Relaxed structures from a DFT study of BH3 adsorbed on Si0.5Ge0.5(100)-(2×1), with one H on each dimer atom

They can include metastable forms and reference structures, such as a clean host or a free molecule. Learned potentials proposed many of the starting structures, and made any amorphous part.

A slab (BGe28H27Si28), relaxed in r2SCAN+rVV10 with the first 32 atoms held:
84
Lattice="11.0667 0 0 0 11.0667 0 0 0 28" pbc="T T F"
H 3.598 0.842 5.015
H 9.121 0.841 5.006
H 4.704 1.916 5.021
H 10.257 1.954 5.036
H 0.807 3.582 5.037
H 6.372 3.599 5.017
H 1.93 4.685 5.029
H 7.483 4.721 5.046
H 9.133 6.326 5.044
H 3.584 6.371 5
H 4.724 7.489 5.036
H 10.237 7.505 5.044
H 0.831 9.102 5.049
H 6.342 9.119 5.042
H 1.928 10.234 5.017
H 7.467 10.225 5.018
Ge 2.767 0 5.959
Ge 8.3 0 5.959
Si 0 2.767 5.959
Ge 5.533 2.767 5.959
Ge 2.767 5.533 5.959
Si 8.3 5.533 5.959
Si 0 8.3 5.959
Si 5.533 8.3 5.959
Si 1.383 1.383 7.343
Ge 6.917 1.383 7.343
Si 4.15 4.15 7.343
Ge 9.683 4.15 7.343
Si 1.383 6.917 7.343
Si 6.917 6.917 7.343
Ge 4.15 9.683 7.343
Ge 9.683 9.683 7.343
Si 2.724 2.807 8.675
Si 0.049 5.514 8.704
Ge 5.533 5.534 8.722
Ge 2.753 8.278 8.738
Si 8.258 8.303 8.691
Si 5.551 11.045 8.715
Ge 11.064 0.046 8.762
Ge 8.333 2.741 8.784
Ge 4.118 1.382 9.983
Ge 9.665 6.9 9.99
Si 1.366 4.128 10.136
Si 6.939 4.165 10.057
Si 1.393 9.695 10.053
Si 9.711 1.4 10.228
Ge 4.161 6.924 10.221
Ge 6.906 9.666 10.173
Si 2.772 11.046 11.348
Ge 5.545 2.771 11.356
Si 8.282 5.542 11.363
Ge 11.054 8.322 11.368
Si 0.025 2.772 11.579
Ge 2.719 5.504 11.613
Si 5.537 8.305 11.645
Ge 8.342 11.06 11.639
Si 1.432 1.266 12.793
Si 6.991 6.839 12.846
Si 4.08 9.774 12.843
Ge 6.832 1.442 12.938
Ge 4.25 4.11 12.918
Ge 9.633 4.244 12.866
Ge 1.281 6.986 12.942
Si 9.781 9.608 12.913
Ge 3.249 2.199 14.036
Si 4.995 0.459 14.112
Si 6.073 5.081 14.126
Ge 8.797 7.787 14.122
Ge 2.266 8.875 14.133
Si 0.508 10.587 14.08
Ge 7.779 3.325 14.171
Si 10.52 6.055 14.155
H 1.516 3.718 14.891
H 5.312 0.076 15.518
H 5.709 5.494 15.511
H 8.362 8.166 15.546
H 0.166 11.018 15.466
H 8.184 2.977 15.611
H 10.842 5.676 15.558
H 2.667 8.539 15.577
H 2.924 2.308 15.67
B 2.177 3.419 15.858
H 2.992 4.23 16.2
H 1.536 2.842 16.698

A slab (BGe28H27Si28), relaxed in r2SCAN+rVV10 with the first 32 atoms held:
84
Lattice="11.0667 0 0 0 11.0667 0 0 0 28" pbc="T T F"
H 3.598 0.842 5.015
H 9.121 0.841 5.006
H 4.704 1.916 5.021
H 10.257 1.954 5.036
H 0.807 3.582 5.037
H 6.372 3.599 5.017
H 1.93 4.685 5.029
H 7.483 4.721 5.046
H 9.133 6.326 5.044
H 3.584 6.371 5
H 4.724 7.489 5.036
H 10.237 7.505 5.044
H 0.831 9.102 5.049
H 6.342 9.119 5.042
H 1.928 10.234 5.017
H 7.467 10.225 5.018
Ge 2.767 0 5.959
Ge 8.3 0 5.959
Si 0 2.767 5.959
Ge 5.533 2.767 5.959
Ge 2.767 5.533 5.959
Si 8.3 5.533 5.959
Si 0 8.3 5.959
Si 5.533 8.3 5.959
Si 1.383 1.383 7.343
Ge 6.917 1.383 7.343
Si 4.15 4.15 7.343
Ge 9.683 4.15 7.343
Si 1.383 6.917 7.343
Si 6.917 6.917 7.343
Ge 4.15 9.683 7.343
Ge 9.683 9.683 7.343
Si 2.725 2.806 8.677
Si 0.051 5.511 8.703
Ge 5.533 5.534 8.722
Ge 2.754 8.279 8.738
Si 8.257 8.304 8.689
Si 5.548 11.048 8.715
Ge 11.063 0.046 8.762
Ge 8.332 2.739 8.783
Ge 4.118 1.383 9.99
Ge 9.665 6.899 9.984
Si 1.367 4.127 10.137
Si 6.931 4.155 10.056
Si 1.402 9.704 10.054
Si 9.712 1.401 10.229
Ge 4.16 6.923 10.22
Ge 6.905 9.668 10.171
Si 8.283 5.531 11.349
Ge 5.538 2.771 11.371
Ge 11.061 8.322 11.355
Si 2.772 11.055 11.363
Ge 8.329 0.004 11.637
Si 0.035 2.763 11.582
Ge 2.731 5.494 11.615
Si 5.528 8.314 11.642
Si 1.458 1.288 12.822
Si 6.964 6.815 12.816
Ge 4.225 4.077 12.944
Ge 9.63 4.233 12.857
Ge 1.291 6.991 12.93
Si 9.803 9.639 12.886
Si 4.083 9.783 12.855
Ge 6.821 1.437 12.952
Ge 8.793 7.792 14.009
Si 4.985 0.466 14.135
Ge 3.252 2.186 14.144
Si 6.062 5.071 14.121
Si 10.528 6.048 14.133
Ge 2.267 8.877 14.134
Si 0.517 10.596 14.084
Ge 7.777 3.322 14.171
H 7.079 9.334 14.793
H 5.309 0.08 15.535
H 5.718 5.503 15.506
H 10.836 5.681 15.546
H 0.157 11.01 15.47
H 2.814 2.54 15.573
H 8.189 2.987 15.612
H 8.49 7.962 15.641
H 2.66 8.529 15.578
B 7.695 9.045 15.792
H 8.481 9.874 16.161
H 7.018 8.468 16.602

A slab (BGe28H27Si28), relaxed in r2SCAN+rVV10 with the first 32 atoms held:
84
Lattice="11.0667 0 0 0 11.0667 0 0 0 28" pbc="T T F"
H 3.598 0.842 5.015
H 9.121 0.841 5.006
H 4.704 1.916 5.021
H 10.257 1.954 5.036
H 0.807 3.582 5.037
H 6.372 3.599 5.017
H 1.93 4.685 5.029
H 7.483 4.721 5.046
H 9.133 6.326 5.044
H 3.584 6.371 5
H 4.724 7.489 5.036
H 10.237 7.505 5.044
H 0.831 9.102 5.049
H 6.342 9.119 5.042
H 1.928 10.234 5.017
H 7.467 10.225 5.018
Ge 2.767 0 5.959
Ge 8.3 0 5.959
Si 0 2.767 5.959
Ge 5.533 2.767 5.959
Ge 2.767 5.533 5.959
Si 8.3 5.533 5.959
Si 0 8.3 5.959
Si 5.533 8.3 5.959
Si 1.383 1.383 7.343
Ge 6.917 1.383 7.343
Si 4.15 4.15 7.343
Ge 9.683 4.15 7.343
Si 1.383 6.917 7.343
Si 6.917 6.917 7.343
Ge 4.15 9.683 7.343
Ge 9.683 9.683 7.343
Si 2.728 2.803 8.671
Si 0.052 5.511 8.701
Ge 5.547 5.529 8.725
Ge 2.74 8.283 8.744
Si 8.255 8.305 8.69
Si 5.551 11.045 8.713
Ge 0.002 0.031 8.76
Ge 8.326 2.758 8.788
Ge 4.119 1.381 9.983
Ge 9.664 6.896 9.982
Si 1.372 4.122 10.125
Si 6.956 4.187 10.097
Si 1.373 9.68 10.089
Si 9.712 1.398 10.194
Ge 4.165 6.925 10.195
Ge 6.902 9.669 10.172
Ge 5.538 2.779 11.36
Si 8.312 5.581 11.413
Ge 11.003 8.304 11.41
Si 2.767 11.049 11.354
Si 0.043 2.736 11.543
Ge 8.347 0.015 11.609
Ge 2.749 5.488 11.585
Si 5.523 8.297 11.628
Si 1.46 1.282 12.813
Ge 9.668 4.191 12.84
Si 4.078 9.77 12.835
Ge 6.829 1.437 12.921
Ge 4.235 4.083 12.941
Si 6.986 6.891 12.871
Ge 1.315 6.971 12.912
Si 9.732 9.637 12.924
Si 4.994 0.457 14.104
Ge 3.259 2.183 14.133
Ge 7.777 3.324 14.15
Si 6.074 5.091 14.106
Ge 2.253 8.882 14.123
Si 0.494 10.596 14.063
Si 10.937 5.641 14.277
Ge 8.44 8.169 14.298
H 9.414 5.759 15.133
H 7.522 9.053 15.161
H 0.621 4.861 15.297
H 10.84 7.231 15.338
H 5.342 0.053 15.497
H 5.73 5.469 15.509
B 9.648 6.945 15.461
H 0.17 11.01 15.461
H 2.829 2.523 15.569
H 8.185 2.992 15.596
H 2.646 8.538 15.57
H 9.457 6.879 16.641
